Relaxed surfaces of BeSiAs2 (I-42d)

Miller indices refer to the conventional cell with roughly a = 5.3 Å, c = 10.7 Å. A slab's termination, or an adsorbate's site, needn't be the most stable one. Unless it was free, the lattice is the bulk crystal's, which may come from another functional.

A (110) slab with O added as an adsorbate (As8Be4OSi4), relaxed in r2SCAN with the first 8 atoms held:
17
Lattice="6.5236 0 0 -2.1619 6.155 0 0 0 19.6655" pbc="T T F"
As 3.281 2.36 5.5
As -1.087 5.368 5.582
Si 3.1 0.227 6.185
Be 5.217 3.188 6.174
Be 2.284 2.936 7.53
As 0.121 2.307 7.589
Si -2.071 6.095 7.591
As 2.258 5.216 7.703
As 3.347 2.144 9.504
Si -0.968 2.99 9.611
As -1.019 5.373 9.578
Be 1.162 5.955 9.632
O 1.778 4.99 10.718
Si 2.129 3.361 11.117
Be 0.046 0.105 11.267
As 0.046 2.355 11.658
As 2.789 5.165 12.449

A (110) slab with O added as an adsorbate (As8Be4OSi4), relaxed in r2SCAN with the first 8 atoms held:
17
Lattice="6.5236 0 0 -2.1619 6.155 0 0 0 19.6655" pbc="T T F"
As 3.281 2.36 5.5
As -1.087 5.368 5.582
Si 3.1 0.227 6.185
Be 5.217 3.188 6.174
Be 2.284 2.936 7.53
As 0.121 2.307 7.589
Si -2.071 6.095 7.591
As 2.258 5.216 7.703
As 3.308 2.2 9.48
As -0.945 5.368 9.544
Si -0.985 3.021 9.566
Be 1.199 6.05 9.627
Si 2.071 3.588 10.919
Be 4.323 6.123 11.216
As 2.231 5.657 11.671
As 0.046 2.723 11.768
O 0.598 1.065 11.967

A (110) slab with O added as an adsorbate (As8Be4OSi4), relaxed in r2SCAN with the first 8 atoms held:
17
Lattice="6.5236 0 0 -2.1619 6.155 0 0 0 19.6655" pbc="T T F"
As 3.281 2.36 5.5
As -1.087 5.368 5.582
Si 3.1 0.227 6.185
Be 5.217 3.188 6.174
Be 2.284 2.936 7.53
As 0.121 2.307 7.589
Si -2.071 6.095 7.591
As 2.258 5.216 7.703
As 3.375 2.131 9.407
Si -0.976 3.016 9.567
As -1.024 5.399 9.611
Be 1.174 6.011 9.631
Be 3.839 6.111 10.915
Si 2.265 3.197 11.127
As -0.48 2.059 11.675
As 1.959 5.319 11.688
O 1.391 2.077 11.874

A (110) slab with S added as an adsorbate (As8Be4SSi4), relaxed in r2SCAN with the first 8 atoms held:
17
Lattice="6.5236 0 0 -2.1619 6.155 0 0 0 19.6655" pbc="T T F"
As 3.281 2.36 5.5
As -1.087 5.368 5.582
Si 3.1 0.227 6.185
Be 5.217 3.188 6.174
Be 2.284 2.936 7.53
As 0.121 2.307 7.589
Si -2.071 6.095 7.591
As 2.258 5.216 7.703
As 3.308 2.263 9.421
Be 3.349 0.019 9.475
Si -0.946 2.931 9.64
As -0.977 5.325 9.591
Si 1.977 3.208 11.144
Be 4.196 5.923 11.234
As 1.344 5.395 11.567
As -0.056 2.035 11.691
S 3.362 4.473 12.479

A (110) slab with S added as an adsorbate (As8Be4SSi4), relaxed in r2SCAN with the first 8 atoms held:
17
Lattice="6.5236 0 0 -2.1619 6.155 0 0 0 19.6655" pbc="T T F"
As 3.281 2.36 5.5
As -1.087 5.368 5.582
Si 3.1 0.227 6.185
Be 5.217 3.188 6.174
Be 2.284 2.936 7.53
As 0.121 2.307 7.589
Si -2.071 6.095 7.591
As 2.258 5.216 7.703
As 3.33 2.193 9.447
Be 1.15 6.053 9.51
Si -0.984 3.022 9.595
As -0.992 5.398 9.596
Be 6.31 0.245 11.008
Si 2.106 3.246 11.161
As -0.014 2.387 11.635
As 2.152 5.699 11.711
S 3.176 3.894 12.825

A (110) slab with S added as an adsorbate (As8Be4SSi4), relaxed in r2SCAN with the first 8 atoms held:
17
Lattice="6.5236 0 0 -2.1619 6.155 0 0 0 19.6655" pbc="T T F"
As 3.281 2.36 5.5
As -1.087 5.368 5.582
Si 3.1 0.227 6.185
Be 5.217 3.188 6.174
Be 2.284 2.936 7.53
As 0.121 2.307 7.589
Si -2.071 6.095 7.591
As 2.258 5.216 7.703
As 3.316 2.21 9.481
As -0.967 5.345 9.54
Be 1.179 6.056 9.511
Si -0.953 2.98 9.616
Si 1.955 3.337 11.044
Be 1.111 0.337 11.414
As 2.199 5.574 11.538
As 0.017 2.273 11.67
S 0.362 6.069 12.751
